Relaxed surfaces of ZnNb5S12 (P2/c)

Miller indices refer to the conventional cell with roughly a = 10.1 Å, b = 5.8 Å, c = 12.1 Å, beta = 90.3°. A slab's termination, or an adsorbate's site, needn't be the most stable one. Unless it was free, the lattice is the bulk crystal's, which may come from another functional.

A (10-2) slab (40 Nb, 96 S and 8 Zn atoms), relaxed in r2SCAN+rVV10 with the first 52 atoms held:
144
Lattice="11.6534 0 0 0 22.9837 0 0 0 26.0662" pbc="T T F"
Nb 0.003 4.254 11.091
Nb 5.83 4.254 11.091
Nb 5.823 15.746 11.091
Nb 11.65 15.746 11.091
S 3.705 0.65 11.689
S 9.531 0.65 11.689
S 2.122 12.142 11.689
S 7.949 12.142 11.689
S 0.975 6.431 11.761
S 6.802 6.431 11.761
S 4.852 17.923 11.761
S 10.678 17.923 11.761
Nb 2.805 2.809 11.93
Nb 8.631 2.809 11.93
Nb 3.022 14.301 11.93
Nb 8.849 14.301 11.93
S 3.878 4.972 12.499
S 9.705 4.972 12.499
S 1.949 16.464 12.499
S 7.775 16.464 12.499
S 4.941 10.891 12.749
S 10.768 10.891 12.749
S 0.886 22.382 12.749
S 6.713 22.382 12.749
Zn 5.614 1.456 13.033
Zn 11.441 1.456 13.033
Zn 0.212 12.948 13.033
Zn 6.039 12.948 13.033
S 0.886 3.514 13.317
S 6.713 3.514 13.317
S 4.941 15.006 13.317
S 10.768 15.006 13.317
S 1.949 9.432 13.568
S 7.775 9.432 13.568
S 3.878 20.924 13.568
S 9.705 20.924 13.568
Nb 2.805 0.104 14.136
Nb 8.631 0.104 14.136
Nb 3.022 11.595 14.136
Nb 8.849 11.595 14.136
S 4.852 7.974 14.305
S 10.678 7.974 14.305
S 0.975 19.466 14.305
S 6.802 19.466 14.305
S 3.705 2.262 14.377
S 9.531 2.262 14.377
S 2.122 13.754 14.377
S 7.949 13.754 14.377
Nb 5.823 10.15 14.975
Nb 11.65 10.15 14.975
Nb 0.003 21.642 14.975
Nb 5.83 21.642 14.975
S 0.968 7.966 7.345
S 10.685 19.458 7.345
S 6.872 7.872 7.379
S 4.781 19.364 7.379
S 9.57 10.53 7.902
S 2.084 22.021 7.902
S 4.04 10.25 8.109
S 7.613 21.742 8.109
S 3.89 6.538 8.2
S 9.732 6.545 8.207
Zn 11.619 9.819 8.247
S 1.922 18.037 8.207
S 7.763 18.03 8.2
Zn 0.035 21.311 8.247
Nb 2.792 8.647 8.837
Nb 8.512 8.671 8.778
Nb 8.862 20.139 8.837
Nb 3.141 20.163 8.778
S 0.973 5.038 8.94
S 10.68 16.53 8.94
S 6.79 5.086 8.963
S 4.863 16.577 8.963
Nb 11.643 7.183 9.616
Nb 5.84 7.294 9.589
Nb 0.01 18.675 9.616
Nb 5.813 18.785 9.589
S 3.88 3.517 9.778
S 9.705 3.521 9.786
S 1.948 15.013 9.786
S 7.773 15.009 9.778
S 6.882 9.347 10.315
S 0.973 9.425 10.277
S 4.772 20.839 10.315
S 10.68 20.917 10.277
S 1.018 2.172 10.427
S 6.85 2.189 10.411
Nb 2.88 5.733 10.36
Nb 8.693 5.758 10.358
S 4.803 13.681 10.411
S 10.635 13.663 10.427
Nb 2.96 17.25 10.358
Nb 8.773 17.225 10.36
S 9.723 7.97 10.911
S 1.931 19.462 10.911
S 3.873 7.957 10.957
S 7.78 19.449 10.957
S 1.954 6.447 15.109
S 9.7 17.939 15.109
S 7.757 6.435 15.155
S 3.896 17.926 15.155
S 6.845 0.741 15.639
S 4.809 12.233 15.639
S 1.024 0.724 15.655
Nb 8.787 8.647 15.708
Nb 2.946 8.671 15.707
S 10.63 12.215 15.655
Nb 2.867 20.139 15.708
Nb 8.707 20.163 15.707
S 4.853 4.98 15.789
S 10.598 5.057 15.751
S 1.055 16.549 15.751
S 6.8 16.472 15.789
S 1.946 10.888 16.288
S 7.775 10.883 16.28
S 3.878 22.375 16.28
S 9.707 22.379 16.288
Nb 5.837 7.221 16.45
Nb 5.817 18.713 16.45
Nb 11.64 7.111 16.478
Nb 0.013 18.603 16.478
S 10.69 9.319 17.103
S 4.853 9.366 17.126
S 0.963 20.811 17.103
S 6.8 20.858 17.126
Nb 3.035 5.758 17.229
Nb 8.619 17.25 17.229
Nb 8.968 5.733 17.288
Nb 2.685 17.225 17.288
Zn 5.861 4.585 17.819
Zn 5.792 16.077 17.819
S 1.936 7.867 17.867
S 7.749 7.859 17.86
S 3.905 19.351 17.86
S 9.717 19.359 17.867
S 1.787 4.154 17.957
S 9.867 15.646 17.957
S 7.91 3.874 18.164
S 3.743 15.366 18.164
S 4.858 6.439 18.721
S 10.608 6.532 18.687
S 6.795 17.93 18.721
S 1.046 18.024 18.687
